Relaxed surfaces of Ti3Te2 (I4/mmm)

Miller indices refer to the conventional cell with roughly a = 3.5 Å, c = 17.7 Å. A slab's termination, or an adsorbate's site, needn't be the most stable one. Unless it was free, the lattice is the bulk crystal's, which may come from another functional.

A (001) slab (8 Te and 12 Ti atoms), relaxed in r2SCAN+D4:
20
Lattice="4.9896 0 0 0 4.9889 0 0 0 29.3345" pbc="T T F"
Te 0 0 7.346
Te 2.495 2.494 7.346
Ti 2.495 0 8.669
Ti 0 2.494 8.669
Ti 0 0 10.179
Ti 2.495 2.494 10.179
Ti 2.495 0 11.7
Ti 0 2.494 11.7
Te 0 0 13.015
Te 2.495 2.494 13.015
Te 2.495 0 16.32
Te 0 2.494 16.32
Ti 0 0 17.634
Ti 2.495 2.494 17.634
Ti 2.495 0 19.155
Ti 0 2.494 19.155
Ti 0 0 20.666
Ti 2.495 2.494 20.666
Te 2.495 0 21.988
Te 0 2.494 21.988
